Relaxed point defects in SiS2 (P-3m1)

Each is one defect in a periodic cell, named by the atoms that it adds and removes. Nearby atoms may have rearranged, and its site needn't be the most stable one. Unless it was free, the lattice is the bulk crystal's, which may come from another functional.

Mn in place of one Si atom (MnS36Si17, charge +3, atomic moments summing to 3.6 μB), loosely relaxed in r2SCAN+rVV10:
54
Lattice="9.8436 0 0 4.9218 8.5248 0 0 0 11.7876" pbc="T T T"
Mn 0.008 0.005 0.006
Si 3.284 0.008 0.037
Si 3.306 5.693 0.004
Si 6.583 5.685 0.018
Si 9.865 5.687 0.018
S 6.514 1.849 1.326
S 3.254 1.868 1.34
S 9.796 1.898 1.339
S 4.901 4.703 1.324
S 8.177 4.695 1.321
S 11.47 4.706 1.332
S 13.071 7.539 1.339
S 6.562 7.535 1.357
S 9.823 7.549 1.353
S 1.664 0.977 4.55
S 4.946 0.978 4.553
S 8.227 0.977 4.551
S 3.303 3.827 4.578
S 6.585 3.827 4.576
S 9.864 3.828 4.576
S 4.957 6.662 4.568
S 8.235 6.662 4.565
S 11.52 6.662 4.569
Si 0.007 0.008 5.849
Si 3.288 0.007 5.848
Si 6.57 0.007 5.852
Si 4.918 2.834 5.89
Si 8.196 2.832 5.892
Si 11.477 2.833 5.891
Si 3.268 5.657 5.938
Si 6.549 5.657 5.936
Si 9.828 5.654 5.938
S 3.248 1.838 7.207
S 6.532 1.837 7.212
S 9.811 1.838 7.21
S 4.891 4.689 7.231
S 8.171 4.689 7.232
S 11.453 4.689 7.231
S 6.523 7.531 7.215
S 9.806 7.529 7.213
S 13.088 7.531 7.216
S 8.205 1.005 10.445
S 1.707 1.003 10.469
S 4.945 0.992 10.458
S 3.312 3.827 10.453
S 6.606 3.834 10.457
S 9.887 3.832 10.457
S 4.96 6.634 10.459
S 8.242 6.686 10.482
S 11.511 6.675 10.47
Si 4.956 2.876 11.742
Si 8.241 2.876 11.733
Si 6.582 0.011 11.781
Si 1.675 2.873 11.758

Mn in place of one Si atom (MnS36Si17, charge +1, atomic moments summing to 3.6 μB), loosely relaxed in r2SCAN+rVV10:
54
Lattice="9.8436 0 0 4.9218 8.5248 0 0 0 11.7876" pbc="T T T"
Mn 0.004 0.002 0.004
Si 3.283 0.004 0.006
Si 1.645 2.846 0.002
Si 8.207 2.844 0.001
Si 3.281 5.681 0.007
Si 6.566 5.684 0.008
Si 9.842 5.675 0.017
Si 11.488 8.522 0.004
S 3.274 1.885 1.321
S 6.551 1.879 1.319
S 9.831 1.914 1.331
S 4.909 4.725 1.32
S 8.191 4.722 1.315
S 11.475 4.719 1.325
S 13.076 7.542 1.327
S 6.584 7.55 1.333
S 9.836 7.566 1.325
S 1.653 0.96 4.574
S 4.933 0.959 4.577
S 8.217 0.96 4.575
S 3.294 3.802 4.574
S 6.575 3.8 4.576
S 9.856 3.8 4.575
S 4.935 6.644 4.573
S 8.214 6.642 4.575
S 11.498 6.643 4.574
Si 0.003 -0.001 5.889
Si 3.283 0 5.887
Si 1.643 2.841 5.888
Si 4.925 2.843 5.887
Si 8.206 2.841 5.892
Si 3.283 5.682 5.889
Si 6.565 5.684 5.888
Si 9.845 5.68 5.893
Si 11.488 8.524 5.892
S 3.273 1.881 7.203
S 6.558 1.882 7.204
S 9.836 1.879 7.206
S 4.914 4.724 7.203
S 8.196 4.724 7.204
S 11.477 4.722 7.204
S 6.554 7.565 7.205
S 9.837 7.565 7.201
S 13.118 7.564 7.205
S 1.695 0.984 10.468
S 4.936 0.96 10.472
S 8.189 0.976 10.463
S 3.297 3.807 10.471
S 6.581 3.805 10.483
S 9.864 3.802 10.475
S 4.941 6.613 10.465
S 8.222 6.648 10.477
S 11.497 6.641 10.475
Si 4.929 2.851 11.781

Mn in place of one Si atom (MnS36Si17, charge -1, atomic moments summing to 2 μB), loosely relaxed in r2SCAN+rVV10:
54
Lattice="9.8436 0 0 4.9218 8.5248 0 0 0 11.7876" pbc="T T T"
Mn 0.005 0.001 0
Si 3.275 0.005 0.011
Si 1.644 2.827 0.014
Si 4.934 2.847 0.031
Si 8.219 2.821 0.003
S 3.305 1.908 1.339
S 6.571 1.9 1.326
S 9.851 1.923 1.317
S 4.93 4.742 1.323
S 8.205 4.735 1.287
S 11.482 4.733 1.291
S 6.593 7.567 1.31
S 9.843 7.574 1.291
S 13.1 7.56 1.277
S 1.647 0.952 4.581
S 4.929 0.952 4.582
S 8.21 0.951 4.581
S 3.287 3.794 4.581
S 6.57 3.794 4.582
S 9.85 3.794 4.58
S 4.928 6.636 4.583
S 8.21 6.634 4.583
S 11.49 6.634 4.583
Si 0.001 0.001 5.893
Si 3.282 0.001 5.892
Si 6.564 0 5.893
Si 1.641 2.843 5.892
Si 4.923 2.843 5.892
Si 8.205 2.843 5.892
Si 3.282 5.682 5.894
Si 6.563 5.682 5.894
Si 9.844 5.681 5.893
S 3.277 1.891 7.203
S 6.558 1.891 7.203
S 9.84 1.89 7.204
S 4.918 4.731 7.205
S 8.198 4.731 7.205
S 11.48 4.73 7.205
S 6.557 7.574 7.204
S 9.838 7.573 7.202
S 13.12 7.573 7.204
S 1.676 0.965 10.511
S 4.932 0.952 10.498
S 8.181 0.96 10.478
S 3.293 3.792 10.498
S 6.57 3.79 10.502
S 9.845 3.783 10.467
S 4.924 6.602 10.472
S 8.204 6.625 10.464
S 11.471 6.617 10.451
Si 6.556 5.704 11.786
Si 9.842 5.678 11.758
Si 13.132 5.697 11.776
Si 11.5 8.521 11.778

Mn in place of one Si atom (MnS36Si17, charge -3, atomic moments summing to 3 μB), loosely relaxed in r2SCAN+rVV10:
54
Lattice="9.8436 0 0 4.9218 8.5248 0 0 0 11.7876" pbc="T T T"
Mn 0.004 0.001 0.001
Si 3.269 0.005 0.013
Si 1.641 2.829 0.013
Si 4.931 2.845 0.028
Si 8.221 2.824 -0.001
Si 6.555 5.702 0
S 3.303 1.905 1.34
S 6.579 1.896 1.32
S 9.845 1.931 1.319
S 4.935 4.739 1.321
S 8.205 4.732 1.286
S 11.485 4.732 1.291
S 6.586 7.56 1.319
S 9.845 7.574 1.292
S 13.109 7.558 1.28
S 1.637 0.949 4.583
S 4.924 0.951 4.583
S 8.207 0.956 4.584
S 3.282 3.794 4.583
S 6.567 3.798 4.584
S 9.84 3.792 4.584
S 4.925 6.641 4.584
S 8.2 6.631 4.583
S 11.485 6.635 4.584
Si 0.001 0 5.894
Si 3.283 0 5.892
Si 6.563 -0.001 5.896
Si 1.643 2.843 5.892
Si 4.922 2.841 5.894
Si 8.204 2.842 5.894
Si 3.281 5.683 5.895
Si 6.563 5.683 5.894
Si 9.846 5.684 5.893
S 3.283 1.891 7.203
S 6.568 1.894 7.204
S 9.843 1.885 7.204
S 4.927 4.733 7.202
S 8.2 4.727 7.204
S 11.486 4.731 7.205
S 6.56 7.569 7.204
S 9.844 7.574 7.205
S 13.131 7.576 7.205
S 11.472 6.62 10.446
S 1.665 0.967 10.508
S 4.93 0.951 10.495
S 8.189 0.966 10.469
S 3.29 3.793 10.496
S 6.57 3.794 10.501
S 9.84 3.787 10.465
S 4.93 6.595 10.469
S 8.197 6.629 10.467
Si 3.29 5.696 11.775
Si 9.844 5.68 11.758
Si 11.506 8.52 11.774

Mn in place of one Si atom (MnS36Si17, charge -2, atomic moments summing to 1.5 μB), loosely relaxed in r2SCAN+rVV10:
54
Lattice="9.8436 0 0 4.9218 8.5248 0 0 0 11.7876" pbc="T T T"
Mn 0.005 0.001 0
Si 3.267 0.005 0.013
Si 1.641 2.83 0.008
Si 4.932 2.848 0.04
Si 6.552 5.703 0.005
S 3.302 1.901 1.342
S 6.574 1.894 1.324
S 9.852 1.92 1.303
S 4.929 4.73 1.336
S 8.209 4.733 1.284
S 11.483 4.734 1.286
S 6.59 7.561 1.316
S 9.843 7.569 1.283
S 13.106 7.562 1.277
S 1.65 0.946 4.583
S 4.93 0.944 4.585
S 8.21 0.942 4.583
S 3.288 3.786 4.583
S 6.568 3.785 4.583
S 9.853 3.787 4.583
S 4.926 6.627 4.585
S 8.213 6.628 4.584
S 11.491 6.627 4.586
Si 0.001 0.001 5.893
Si 3.281 -0.001 5.893
Si 6.565 0.001 5.893
Si 1.641 2.843 5.893
Si 4.923 2.843 5.892
Si 8.205 2.842 5.893
Si 3.283 5.682 5.894
Si 6.564 5.682 5.893
Si 9.844 5.681 5.894
S 3.277 1.898 7.2
S 6.554 1.898 7.202
S 9.842 1.898 7.203
S 4.915 4.738 7.203
S 8.2 4.74 7.203
S 11.479 4.739 7.203
S 6.558 7.583 7.203
S 9.838 7.581 7.2
S 13.118 7.579 7.203
S 11.473 6.625 10.448
S 1.67 0.964 10.511
S 4.932 0.957 10.505
S 8.184 0.965 10.471
S 3.292 3.791 10.503
S 6.565 3.792 10.504
S 9.845 3.795 10.453
S 4.922 6.606 10.486
S 8.201 6.631 10.465
Si 9.842 5.677 11.749
Si 8.222 2.822 11.783
Si 3.291 5.695 11.781
Si 11.508 8.521 11.776

Mn in place of one Si atom (MnS36Si17, atomic moments summing to 2.9 μB), relaxed in r2SCAN+rVV10:
54
Lattice="9.8436 0 0 4.9218 8.5248 0 0 0 11.7876" pbc="T T T"
Mn 0.004 0.001 0.002
Si 3.284 0.002 0.004
Si 6.567 -0.001 -0.001
Si 1.646 2.842 0.005
Si 4.926 2.843 0.004
Si 8.204 2.846 0.002
Si 3.283 5.684 -0.001
Si 6.569 5.68 0.002
Si 9.847 5.682 -0.001
S 3.284 1.893 1.319
S 6.561 1.891 1.313
S 9.846 1.932 1.319
S 4.92 4.733 1.312
S 8.205 4.734 1.308
S 11.482 4.728 1.315
S 13.081 7.55 1.319
S 6.6 7.557 1.32
S 9.839 7.575 1.314
S 1.648 0.951 4.583
S 4.929 0.952 4.582
S 8.211 0.952 4.583
S 3.289 3.792 4.583
S 6.57 3.793 4.581
S 9.85 3.793 4.582
S 4.93 6.635 4.583
S 8.209 6.635 4.581
S 11.491 6.634 4.585
Si 0.002 0 5.892
Si 6.563 0.001 5.892
Si 1.642 2.842 5.892
Si 4.925 2.842 5.891
Si 8.204 2.843 5.893
Si 3.283 5.682 5.892
Si 6.565 5.682 5.892
Si 9.844 5.682 5.893
Si 8.206 8.524 5.891
S 3.278 1.89 7.2
S 6.56 1.89 7.203
S 9.84 1.89 7.202
S 4.919 4.732 7.201
S 8.199 4.732 7.204
S 11.48 4.732 7.201
S 6.558 7.573 7.201
S 9.84 7.573 7.201
S 13.121 7.573 7.2
S 1.693 0.976 10.472
S 4.934 0.95 10.476
S 8.174 0.969 10.471
S 3.291 3.797 10.476
S 6.568 3.792 10.483
S 9.853 3.793 10.478
S 4.927 6.594 10.473
S 8.213 6.635 10.478
S 11.489 6.633 10.472
